Relaxed structures: Pm-3m MgPd(111) on P-3m1 CaZn2P2(0001)

3 cells of MgPd(111) on 4 of CaZn2P2(0001), with [11-2] along [11-20]; the film is strained by +4.0% and +4.0% in the plane and −1.9% along its normal. The learned potential PET-MAD placed the film on the substrate, for up to three pairs of terminations. DFT then relaxed up to 6 Å on each side of the interface, with the rest of the substrate held and the rest of the film rigid, and the same atoms of each slab alone.

The interface (16 Ca, 21 Mg, 32 P, 21 Pd and 32 Zn atoms), relaxed in r2SCAN+rVV10:
122
Lattice="8.0074 0 0 -4.0037 6.9347 0 0 0 51.2" pbc="T T F"
Zn 2 1.157 6.658
Zn 6.004 1.157 6.658
Zn -0.002 4.624 6.658
Zn 4.002 4.624 6.658
P -0.003 2.312 7.014
P 4.001 2.312 7.014
P -2.005 5.779 7.014
P 1.999 5.779 7.014
Ca 4.003 0 8.927
Ca 8.007 0 8.927
Ca 2.001 3.467 8.927
Ca 6.005 3.467 8.927
P 2.002 1.155 10.697
P 6.005 1.155 10.697
P 0 4.622 10.697
P 4.003 4.622 10.697
Zn 0 2.312 11.394
Zn 4.004 2.312 11.394
Zn -2.002 5.779 11.394
Zn 2.002 5.779 11.394
Zn 2.002 1.156 13.201
Zn 6.006 1.156 13.201
Zn 0 4.623 13.201
Zn 4.004 4.623 13.201
P 0 2.312 13.906
P 4.004 2.312 13.906
P -2.002 5.779 13.906
P 2.002 5.779 13.906
Ca 0 0 15.693
Ca 4.004 0 15.693
Ca -2.002 3.467 15.693
Ca 2.002 3.467 15.693
P 2.002 1.156 17.479
P 6.006 1.156 17.479
P 0 4.623 17.479
P 4.004 4.623 17.479
Zn 0 2.312 18.184
Zn 4.004 2.312 18.184
Zn -2.002 5.779 18.184
Zn 2.002 5.779 18.184
Zn 2.002 1.156 19.992
Zn 6.006 1.156 19.992
Zn 0 4.623 19.992
Zn 4.004 4.623 19.992
P 0 2.312 20.696
P 4.004 2.312 20.696
P -2.002 5.779 20.696
P 2.002 5.779 20.696
Ca 0 0 22.483
Ca 4.004 0 22.483
Ca -2.002 3.467 22.483
Ca 2.002 3.467 22.483
P 2.002 1.156 24.269
P 6.006 1.156 24.269
P 0 4.623 24.269
P 4.004 4.623 24.269
Zn 0 2.312 24.974
Zn 4.004 2.312 24.974
Zn -2.002 5.779 24.974
Zn 2.002 5.779 24.974
Zn 2.002 1.156 26.782
Zn 6.006 1.156 26.782
Zn 0 4.623 26.782
Zn 4.004 4.623 26.782
P -0.011 2.31 27.477
P 4.004 2.313 27.481
P -2.006 5.777 27.483
P 2.001 5.775 27.482
Ca -0.007 6.931 29.24
Ca 7.978 0.014 29.28
Ca 1.955 3.45 29.255
Ca 5.986 3.486 29.294
P 2 1.037 30.942
P 6.084 1.289 31.148
P -0.044 4.612 31.116
P 3.825 4.659 31.091
Zn 3.942 2.284 31.516
Zn 1.736 6.04 31.677
Zn -2.158 5.431 31.981
Zn 0.751 2.6 32.207
Pd 6.28 2.704 33.058
Pd 2.638 4.29 33.178
Pd 2.357 0.607 33.255
Mg 7.744 0.232 33.727
Mg -0.077 4.937 33.857
Mg 3.986 2.458 34.258
Pd -2.735 4.957 34.693
Pd 5.261 0.198 34.796
Pd 1.196 2.576 34.885
Mg -1.383 2.621 35.706
Mg 2.605 4.904 35.722
Mg 2.596 0.229 35.792
Pd -0.073 0.288 36.533
Pd -0.03 4.908 36.606
Pd 3.959 2.61 36.746
Mg -2.696 4.931 37.447
Mg 5.32 0.282 37.468
Mg 1.288 2.596 37.512
Pd 2.673 0.298 38.382
Pd -1.331 2.61 38.382
Pd 2.673 4.921 38.382
Mg 0.004 0.298 39.271
Mg 4.007 2.61 39.271
Mg 0.004 4.921 39.271
Pd 5.342 0.298 40.156
Pd 1.338 2.61 40.156
Pd -2.665 4.922 40.156
Mg 2.674 0.3 41.003
Mg -1.33 2.612 41.003
Mg 2.674 4.923 41.003
Pd 0.005 0.301 41.917
Pd 4.009 2.613 41.917
Pd 0.005 4.924 41.917
Mg 5.348 0.305 42.868
Mg 1.344 2.617 42.868
Mg -2.659 4.928 42.868
Pd 2.679 0.306 43.573
Pd -1.325 2.617 43.573
Pd 2.679 4.929 43.573
Mg 0.011 0.306 44.548
Mg 4.015 2.617 44.548
Mg 0.011 4.929 44.548

The strained slab of Pm-3m MgPd(111) alone (21 Mg and 21 Pd atoms), relaxed in r2SCAN+rVV10:
42
Lattice="8.0074 0 0 -4.0037 6.9347 0 0 0 25.6" pbc="T T F"
Pd 2.544 0.298 7.205
Pd -1.46 2.61 7.205
Pd 2.544 4.921 7.205
Mg -0.133 0.283 7.753
Mg 3.871 2.595 7.753
Mg -0.133 4.907 7.753
Pd 5.2 0.273 8.627
Pd 1.196 2.584 8.627
Pd -2.807 4.896 8.627
Mg 2.539 0.284 9.643
Mg -1.465 2.596 9.643
Mg 2.539 4.907 9.643
Pd -0.13 0.283 10.498
Pd 3.874 2.594 10.498
Pd -0.13 4.906 10.498
Mg 5.21 0.286 11.315
Mg 1.207 2.598 11.315
Mg -2.797 4.909 11.315
Pd 2.541 0.285 12.238
Pd -1.463 2.596 12.238
Pd 2.541 4.908 12.238
Mg -0.128 0.285 13.127
Mg 3.876 2.596 13.127
Mg -0.128 4.908 13.127
Pd 5.21 0.285 14.012
Pd 1.207 2.596 14.012
Pd -2.797 4.908 14.012
Mg 2.542 0.286 14.859
Mg -1.462 2.598 14.859
Mg 2.542 4.909 14.859
Pd -0.126 0.288 15.773
Pd 3.877 2.599 15.773
Pd -0.126 4.911 15.773
Mg 5.216 0.292 16.724
Mg 1.213 2.603 16.724
Mg -2.791 4.915 16.724
Pd 2.547 0.292 17.429
Pd -1.457 2.604 17.429
Pd 2.547 4.915 17.429
Mg -0.121 0.292 18.404
Mg 3.883 2.604 18.404
Mg -0.121 4.915 18.404

The interface (16 Ca, 21 Mg, 32 P, 21 Pd and 32 Zn atoms), relaxed in r2SCAN+rVV10:
122
Lattice="8.0074 0 0 -4.0037 6.9347 0 0 0 51.2" pbc="T T F"
Zn 2 1.157 6.65
Zn 6.004 1.157 6.65
Zn -0.002 4.624 6.65
Zn 4.002 4.624 6.65
P -0.003 2.312 7.006
P 4.001 2.312 7.006
P -2.005 5.779 7.006
P 1.999 5.779 7.006
Ca 4.003 0 8.919
Ca 8.007 0 8.919
Ca 2.001 3.467 8.919
Ca 6.005 3.467 8.919
P 2.002 1.155 10.689
P 6.005 1.155 10.689
P 0 4.622 10.689
P 4.003 4.622 10.689
Zn 0 2.312 11.386
Zn 4.004 2.312 11.386
Zn -2.002 5.779 11.386
Zn 2.002 5.779 11.386
Zn 2.002 1.156 13.194
Zn 6.006 1.156 13.194
Zn 0 4.623 13.194
Zn 4.004 4.623 13.194
P 0 2.312 13.898
P 4.004 2.312 13.898
P -2.002 5.779 13.898
P 2.002 5.779 13.898
Ca 0 0 15.685
Ca 4.004 0 15.685
Ca -2.002 3.467 15.685
Ca 2.002 3.467 15.685
P 2.002 1.156 17.471
P 6.006 1.156 17.471
P 0 4.623 17.471
P 4.004 4.623 17.471
Zn 0 2.312 18.176
Zn 4.004 2.312 18.176
Zn -2.002 5.779 18.176
Zn 2.002 5.779 18.176
Zn 2.002 1.156 19.984
Zn 6.006 1.156 19.984
Zn 0 4.623 19.984
Zn 4.004 4.623 19.984
P 0 2.312 20.688
P 4.004 2.312 20.688
P -2.002 5.779 20.688
P 2.002 5.779 20.688
Ca 0 0 22.475
Ca 4.004 0 22.475
Ca -2.002 3.467 22.475
Ca 2.002 3.467 22.475
P 2.002 1.156 24.261
P 6.006 1.156 24.261
P 0 4.623 24.261
P 4.004 4.623 24.261
Zn 0 2.312 24.966
Zn 4.004 2.312 24.966
Zn -2.002 5.779 24.966
Zn 2.002 5.779 24.966
Zn 2.002 1.156 26.774
Zn 6.006 1.156 26.774
Zn 0 4.623 26.774
Zn 4.004 4.623 26.774
P 0.005 2.313 27.473
P 3.993 2.312 27.473
P -2.002 5.775 27.476
P 2.014 5.78 27.479
Ca 5.97 3.44 29.215
Ca 0.013 6.933 29.236
Ca 0.025 0.027 29.276
Ca 1.977 3.51 29.292
P 2.131 1.257 31.022
P -0.213 4.556 30.983
P 6.068 1.07 31.082
P 3.856 4.768 31.302
Zn 4.323 2.468 31.707
Zn -2.102 5.96 31.788
Zn 0.085 2.254 31.862
Zn 1.55 5.716 31.887
Mg 7.215 0.004 33.382
Mg 2.545 1.828 33.484
Mg -0.845 4.3 33.483
Pd 4.331 4.343 33.721
Pd 0.39 6.651 34.197
Pd 0.2 2.101 34.507
Mg 5.513 2.102 34.998
Mg 1.737 4.409 35.045
Mg -2.353 6.524 35.121
Pd 2.971 2.013 36.024
Pd 2.962 6.718 36.003
Pd -1.021 4.302 36.064
Mg 4.301 4.339 36.767
Mg 0.32 6.64 36.846
Mg 0.348 2.003 37.004
Pd 5.653 2.024 37.734
Pd 1.676 4.339 37.741
Pd -2.33 6.607 37.779
Mg 3.01 2.006 38.661
Mg -0.994 4.317 38.661
Mg 3.01 6.629 38.661
Pd 0.341 2.006 39.55
Pd 4.345 4.317 39.55
Pd 0.341 6.629 39.55
Mg 5.679 2.007 40.467
Mg 1.675 4.318 40.467
Mg -2.328 6.63 40.467
Pd 3.008 2.008 41.297
Pd -0.995 4.32 41.297
Pd 3.008 6.631 41.297
Mg 0.342 2.009 42.142
Mg 4.345 4.321 42.142
Mg 0.342 6.632 42.142
Pd 5.685 2.013 43.175
Pd 1.681 4.325 43.175
Pd -2.323 6.636 43.175
Mg 3.017 2.014 44.006
Mg -0.987 4.326 44.006
Mg 3.017 6.638 44.006
Pd 0.347 2.016 44.589
Pd 4.351 4.327 44.589
Pd 0.347 6.639 44.589

The strained slab of Pm-3m MgPd(111) alone (21 Mg and 21 Pd atoms), relaxed in r2SCAN+rVV10:
42
Lattice="8.0074 0 0 -4.0037 6.9347 0 0 0 25.6" pbc="T T F"
Mg 2.981 2.022 7.263
Mg -1.022 4.332 7.263
Mg 2.981 6.645 7.263
Pd 0.307 2.013 8.161
Pd 4.311 4.325 8.161
Pd 0.307 6.636 8.161
Mg 5.651 2.021 8.868
Mg 1.647 4.332 8.868
Mg -2.357 6.644 8.868
Pd 2.985 2.024 9.844
Pd -1.019 4.336 9.845
Pd 2.985 6.647 9.845
Mg 0.317 2.027 10.727
Mg 4.321 4.339 10.727
Mg 0.318 6.651 10.727
Pd 5.655 2.026 11.562
Pd 1.651 4.337 11.562
Pd -2.352 6.649 11.562
Mg 2.983 2.02 12.473
Mg -1.021 4.332 12.473
Mg 2.983 6.643 12.473
Pd 0.313 2.02 13.363
Pd 4.317 4.332 13.363
Pd 0.314 6.643 13.363
Mg 5.652 2.021 14.279
Mg 1.648 4.332 14.279
Mg -2.356 6.644 14.279
Pd 2.981 2.023 15.11
Pd -1.023 4.334 15.11
Pd 2.981 6.646 15.11
Mg 0.314 2.023 15.954
Mg 4.318 4.335 15.954
Mg 0.314 6.646 15.954
Pd 5.657 2.027 16.988
Pd 1.654 4.339 16.988
Pd -2.35 6.651 16.988
Mg 2.989 2.029 17.819
Mg -1.014 4.34 17.819
Mg 2.989 6.652 17.819
Pd 0.32 2.03 18.402
Pd 4.323 4.342 18.402
Pd 0.32 6.653 18.402
